Relaxed surfaces of N9B9Na4Se16Mg2Sn6 (P3m1)

Miller indices refer to the conventional cell with roughly a = 7.6 Å, c = 17.6 Å. A slab's termination, or an adsorbate's site, needn't be the most stable one. Unless it was free, the lattice is the bulk crystal's, which may come from another functional.

A (11-22) slab (36 B, 8 Mg, 36 N, 16 Na, 64 Se and 24 Sn atoms), relaxed in r2SCAN+rVV10 with the first 66 atoms held:
184
Lattice="13.1215 0 0 0 19.2642 0 0 0 28.2921" pbc="T T F"
Sn 9.853 1.32 11.543
Se 0 7.186 11.969
Se 6.523 7.255 11.999
Na 2.187 16.862 11.988
Se 5.454 2.811 12.132
Se 12.014 2.792 12.176
B 1.451 14.24 12.252
N 2.915 14.287 12.258
B 5.832 14.292 12.261
N 7.289 14.298 12.263
B 10.209 14.292 12.256
N 11.664 14.298 12.265
Mg 8.748 8.669 12.604
Sn 2.196 8.756 12.641
Se 10.935 18.372 12.634
Se 4.402 18.473 12.677
Na 1.1 4.719 12.987
Na 7.661 4.729 12.965
Se 10.929 10.104 13.217
Sn 13.097 0.583 13.265
Mg 6.561 0.684 13.308
Se 4.374 10.192 13.255
N 0.728 13.8 13.427
B 3.648 13.791 13.427
N 5.103 13.802 13.425
B 8.012 13.752 13.392
N 9.475 13.789 13.423
B 12.393 13.795 13.424
Se 3.299 6.523 13.71
Se 9.86 6.497 13.77
Se 2.187 2.107 13.917
Se 8.775 2.057 13.895
Sn 5.463 8.014 14.375
Sn 12.024 8.008 14.389
Se 1.079 17.719 14.441
Se 7.64 17.738 14.396
B 1.457 13.299 14.584
N 2.915 13.305 14.587
B 5.825 13.297 14.583
N 7.292 13.293 14.581
B 10.219 13.251 14.564
N 11.666 13.304 14.586
Na 4.36 3.979 14.718
Se 1.096 9.357 14.963
Se 7.657 9.361 14.955
Sn 3.293 19.094 15.026
Sn 9.853 19.111 14.987
Se 6.561 5.697 15.452
Se 13.083 5.765 15.481
Na 8.748 15.373 15.471
Se 12.014 1.321 15.615
Se 5.454 1.303 15.658
N 0.728 12.809 15.745
B 3.648 12.802 15.739
N 5.103 12.808 15.748
B 8.012 12.75 15.735
N 9.475 12.798 15.74
B 12.393 12.803 15.744
Mg 2.187 7.18 16.086
Sn 8.756 7.267 16.124
Se 4.374 16.882 16.116
Se 10.963 16.983 16.16
Na 1.1 3.239 16.448
Na 7.661 3.23 16.47
Se 4.369 8.614 16.7
Se 10.935 8.703 16.738
Se 1.16 2.062 7.069
Se 7.922 2.203 7.12
Sn 5.561 10.972 7.2
Sn 12.285 11.196 7.283
Se 8.037 11.987 7.479
N 11.691 16.276 7.603
Se 1.333 12.454 7.716
N 2.948 16.394 7.659
N 7.324 16.661 7.799
Se 5.213 4.198 7.925
Na 8.494 18.725 7.888
Na 4.416 6.925 7.964
B 1.701 16.197 7.966
B 10.46 16.154 7.98
B 6.074 16.403 8.089
Sn 3.145 2.79 8.241
Sn 9.972 2.928 8.359
Se 11.771 4.603 8.382
Se 6.531 8.724 8.417
Se 0.056 8.888 8.488
N 0.715 15.789 8.832
B 12.38 15.802 8.77
B 3.626 15.867 8.79
N 5.092 15.889 8.885
B 8.003 15.948 8.867
N 9.459 15.87 8.877
Se 4.416 0.661 9.096
Se 11.04 0.735 9.138
Mg 2.094 10.519 9.21
Na 0.958 6.299 9.381
Na 7.682 6.365 9.417
Sn 8.792 10.559 9.398
Sn 6.509 2.28 9.622
Mg 0.039 2.38 9.56
Se 4.467 11.631 9.572
Se 11.051 11.817 9.749
Se 9.852 8.236 9.999
B 1.459 15.212 9.957
N 2.917 15.289 9.966
B 5.841 15.324 10.028
B 10.219 15.32 10.028
N 11.667 15.318 9.975
N 7.291 15.356 9.998
Se 3.205 8.147 10.178
Se 8.638 3.81 10.44
Se 2.186 3.711 10.459
Se 7.672 0.097 10.726
Se 1.116 0.077 10.839
Sn 5.45 9.5 10.815
Sn 12.092 9.607 10.853
B 3.654 14.74 11.095
N 0.727 14.77 11.114
N 5.099 14.793 11.126
B 8.018 14.815 11.132
N 9.47 14.819 11.138
B 12.387 14.788 11.117
Na 10.937 5.509 11.155
Sn 3.311 1.341 11.554
Se 1.119 10.937 11.592
Se 7.586 10.929 11.601
Mg 13.085 18.439 16.735
Sn 6.515 18.341 16.793
B 1.463 12.397 16.912
N 2.914 12.382 16.906
B 5.831 12.378 16.923
N 7.286 12.365 16.909
B 10.208 12.398 16.934
N 11.658 12.385 16.912
Se 9.856 4.971 17.166
Se 2.156 0.423 17.399
Se 8.71 0.594 17.398
Se 3.284 4.984 17.362
Sn 11.971 6.398 17.911
Se 1.107 16.006 17.851
Se 7.669 16.139 17.946
Sn 5.526 6.51 18.03
B 3.664 12.05 18.078
N 5.108 12.005 18.118
B 8.03 12.041 18.092
N 0.733 12.073 18.125
N 9.484 12.061 18.137
B 12.403 12.105 18.098
Se 0.96 7.928 18.533
Se 7.701 7.915 18.5
Sn 3.292 17.295 18.64
Sn 9.739 17.594 18.736
Se 12.964 3.915 18.814
Se 6.538 4.214 18.992
Se 5.236 19.034 19.121
Se 11.919 19.246 19.08
Na 10.423 2.655 19.155
N 7.28 11.725 19.319
N 2.9 11.797 19.331
Mg 8.6 5.655 19.397
B 5.82 11.681 19.372
B 10.193 11.801 19.414
B 1.45 11.935 19.391
N 11.664 11.886 19.361
Sn 2.437 6.117 19.504
Se 4.547 15.358 19.825
Sn 13.02 17.075 19.845
Na 1.504 1.419 20.022
Se 11.024 15.594 20.059
Mg 6.509 17.013 20.109
Na 7.051 1.646 20.182
B 3.898 11.488 20.228
B 8.268 11.532 20.253
B 12.652 11.955 20.3
Se 11.033 6.833 20.386
Se 4.471 7.221 20.388
N 5.134 11.358 20.592
N 9.511 11.507 20.629
N 0.782 12.091 20.67
Se 1.012 4.393 20.793
Na 2.145 14.239 20.892
Se 8.525 18.42 20.897
Se 1.933 17.844 21.096
Se 10.15 4.821 21.223

A (01-12) slab (27 B, 6 Mg, 27 N, 12 Na, 48 Se and 18 Sn atoms), relaxed in r2SCAN+rVV10 with the first 52 atoms held:
138
Lattice="7.5757 0 0 0 22.0429 0 0 0 29.8002" pbc="T T F"
N 0 20.307 11.838
N 2.527 20.297 11.847
N 5.048 20.297 11.847
Sn 1.886 14.815 12.736
Sn 5.689 14.815 12.736
Se 3.788 16.644 12.743
Se 0 16.718 12.682
Se 3.788 12.789 12.871
Se 0 12.872 12.857
B 2.514 21.131 13.05
B 5.062 21.131 13.05
B 0 21.17 13.014
Na 1.882 10.633 13.098
Na 5.694 10.633 13.098
Se 3.788 8.29 13.448
Se 0 8.35 13.438
Se 0 4.499 13.534
Sn 1.915 6.361 13.536
Sn 5.661 6.361 13.536
Se 3.788 4.427 13.622
N 1.261 21.608 13.597
N 3.788 21.596 13.601
N 6.315 21.608 13.597
B 1.262 0.428 14.77
B 3.788 0.43 14.777
B 6.314 0.428 14.77
N 0 0.865 15.351
N 2.525 0.867 15.352
N 5.051 0.867 15.352
Se 1.861 14.791 15.447
Se 5.715 14.791 15.447
Mg 3.788 16.689 15.425
Sn 0 16.76 15.362
Se 1.898 18.592 15.373
Se 5.677 18.592 15.373
Na 3.788 12.599 15.751
Mg 3.788 8.408 16.116
Se 1.87 10.267 16.117
Se 5.705 10.267 16.117
Se 1.918 6.477 16.204
Se 5.657 6.477 16.204
Sn 0 8.335 16.201
Na 0 4.41 16.357
B 0 1.68 16.548
B 2.531 1.726 16.527
B 5.045 1.726 16.527
N 1.26 2.159 17.118
N 3.788 2.169 17.11
N 6.315 2.159 17.118
Sn 1.901 18.72 18.008
Sn 5.674 18.72 18.008
Se 3.788 20.624 17.953
Se 3.788 8.441 6.874
Se 0 11.964 7.049
Se 3.788 12.05 7.072
Se 0 8.297 7.285
Sn 1.904 10.216 7.545
Sn 5.672 10.216 7.545
Na 1.968 6.259 7.813
Na 5.607 6.259 7.813
Se 3.788 0.328 7.991
Se 0 3.947 7.998
Se 0 0.204 8.15
Se 3.788 4.007 8.172
Sn 1.829 2.007 8.511
Sn 5.747 2.007 8.511
B 1.289 16.223 9.327
B 6.287 16.223 9.327
B 3.788 16.331 9.275
N 0 16.869 9.343
N 2.527 16.971 9.274
N 5.049 16.971 9.274
Se 1.769 14.345 9.639
Se 5.806 14.345 9.639
B 0 18.244 9.886
B 2.526 18.311 9.854
B 5.05 18.311 9.854
Sn 3.788 12.307 9.998
Mg 0 12.353 10.055
Se 1.853 10.42 10.162
Se 5.723 10.42 10.162
N 1.257 18.876 10.225
N 3.788 18.915 10.198
N 6.319 18.876 10.225
Na 0 8.23 10.352
Mg 0 4.336 10.838
Se 1.932 6.158 10.753
Se 5.644 6.158 10.753
Na 3.788 0.354 10.918
Sn 3.788 4.248 10.936
Se 1.848 2.363 11.091
Se 5.728 2.363 11.091
B 3.788 19.819 11.318
B 1.254 19.862 11.288
B 6.322 19.862 11.288
Se 0 20.571 17.88
Se 0 16.723 18.124
Se 3.788 16.779 18.108
B 1.272 3.003 18.306
B 3.788 3.028 18.279
B 6.304 3.003 18.306
Se 0 12.227 18.645
Se 3.788 12.36 18.616
Na 1.892 14.623 18.731
Na 5.683 14.623 18.731
N 0 3.489 18.818
N 2.525 3.465 18.835
N 5.051 3.465 18.835
Se 0 8.384 18.915
Se 3.788 8.499 18.884
Sn 1.878 10.311 18.893
Sn 5.698 10.311 18.893
B 0 4.484 19.903
B 2.527 4.456 19.906
B 5.049 4.456 19.906
N 3.788 4.936 20.405
N 1.265 4.97 20.396
N 6.311 4.97 20.396
Mg 0 20.779 20.481
Sn 3.788 20.868 20.581
Se 1.921 18.821 20.725
Se 5.654 18.821 20.725
Se 1.895 0.408 21.172
Se 5.681 0.408 21.172
Mg 0 12.537 21.298
Sn 3.788 12.659 21.267
B 3.788 6.035 21.387
B 1.282 6.08 21.41
B 6.293 6.08 21.41
Na 0 16.69 21.529
Se 1.946 10.672 21.551
Se 5.63 10.672 21.551
Se 1.862 14.341 21.638
Se 5.713 14.341 21.638
N 0 6.554 21.815
N 2.545 6.603 21.84
N 5.031 6.603 21.84
Na 3.788 8.443 22.54

A (11-20) slab (27 B, 6 Mg, 27 N, 12 Na, 48 Se and 18 Sn atoms), relaxed in r2SCAN+rVV10 with the first 60 atoms held:
138
Lattice="13.1215 0 0 0 17.7121 0 0 0 26.2495" pbc="T T F"
Se 7.64 4 11.206
Sn 9.853 5.495 11.21
Se 12.014 7.097 11.207
Na 1.1 9.188 11.219
Na 7.661 9.188 11.243
Se 9.86 11.131 11.198
Sn 5.463 12.764 11.238
Sn 12.024 12.764 11.223
Se 1.096 14.229 11.226
Se 7.657 14.229 11.235
Se 1.079 4 11.255
Sn 3.293 5.495 11.252
Se 5.454 7.097 11.254
Se 3.299 11.131 11.264
N 0.728 -0.002 11.864
N 5.103 -0.001 11.862
B 3.648 17.702 11.868
B 8.012 17.653 11.851
N 9.475 17.698 11.864
B 12.393 17.705 11.863
N 2.915 -0.001 13.125
N 11.666 -0.002 13.125
Na 8.748 2.248 13.125
Se 4.374 3.889 13.125
Se 10.963 4 13.125
Sn 6.536 5.495 13.125
Mg 0 5.604 13.125
Se 2.214 7.097 13.125
Se 8.748 7.152 13.125
Na 10.921 9.188 13.125
Se 0 11.056 13.125
Se 6.523 11.131 13.125
Mg 8.748 12.669 13.125
Sn 2.196 12.764 13.125
Se 10.929 14.229 13.125
Se 4.374 14.326 13.125
B 1.457 17.705 13.125
B 5.825 17.702 13.125
N 7.292 17.698 13.125
B 10.219 17.653 13.125
N 0.728 -0.002 14.386
N 5.103 -0.001 14.388
B 3.648 17.702 14.382
B 8.012 17.653 14.399
N 9.475 17.698 14.385
B 12.393 17.705 14.386
Se 1.079 4 14.994
Se 7.64 4 15.043
Sn 3.293 5.495 14.998
Sn 9.853 5.495 15.04
Se 5.454 7.097 14.995
Se 12.014 7.097 15.042
Na 1.1 9.188 15.031
Na 7.661 9.188 15.007
Se 3.299 11.131 14.986
Sn 5.463 12.764 15.011
Sn 12.024 12.764 15.026
Se 1.096 14.229 15.023
Se 7.657 14.229 15.014
Se 9.86 11.131 15.052
Se 5.399 6.79 7.006
Se 3.397 11.388 7.023
Se 7.78 13.418 7.016
Se 1.045 4.674 7.071
Na 1.043 9.593 7.346
Sn 3.339 5.647 7.729
Sn 5.474 12.601 7.731
N 7.324 0.059 8.049
N 2.926 0.052 8.062
N 11.703 17.695 8.051
B 10.455 -0.001 8.416
B 6.082 0.056 8.417
B 1.693 17.563 8.424
Na 4.521 9.104 8.732
Na 1.959 2.454 8.785
Se 10.966 3.952 9.244
Se 10.963 14.191 9.21
B 3.643 0.007 9.319
B 8.009 0.024 9.302
Se 4.405 3.935 9.322
Mg 6.632 5.776 9.305
Se 2.1 7.304 9.306
Se 0.025 11.123 9.336
Se 4.326 14.273 9.282
B 12.363 17.65 9.311
N 9.469 0.019 9.372
N 5.091 0.064 9.372
Sn 13.014 5.396 9.439
Se 8.792 7.095 9.385
Se 6.588 11.004 9.421
Mg 2.185 12.516 9.368
Sn 8.825 12.864 9.411
N 0.714 17.606 9.379
B 5.846 0.019 10.64
N 7.294 0.006 10.604
N 2.922 17.7 10.607
B 10.22 17.697 10.634
N 11.668 17.687 10.611
B 1.469 17.646 10.655
B 5.846 0.019 15.61
N 7.294 0.006 15.646
B 1.469 17.646 15.595
N 2.922 17.7 15.642
B 10.22 17.697 15.615
N 11.668 17.687 15.639
Sn 13.014 5.396 16.811
Se 6.588 11.004 16.829
Sn 8.825 12.864 16.838
B 3.643 0.007 16.931
B 8.009 0.024 16.948
N 9.469 0.019 16.878
N 5.091 0.064 16.878
Se 4.405 3.935 16.927
Mg 6.632 5.776 16.944
Se 8.792 7.095 16.864
Se 2.1 7.304 16.944
Se 0.025 11.123 16.913
Mg 2.185 12.516 16.882
N 0.714 17.606 16.871
B 12.363 17.65 16.939
Se 10.966 3.952 17.006
Se 10.963 14.191 17.039
Se 4.326 14.273 16.968
Na 1.959 2.454 17.465
Na 4.521 9.104 17.518
B 10.455 -0.001 17.834
B 6.082 0.056 17.833
B 1.693 17.563 17.825
N 2.926 0.052 18.187
N 7.324 0.059 18.201
N 11.703 17.695 18.199
Sn 3.339 5.647 18.52
Sn 5.474 12.601 18.518
Na 1.043 9.593 18.904
Se 1.045 4.674 19.179
Se 5.399 6.79 19.243
Se 3.397 11.388 19.227
Se 7.78 13.418 19.234
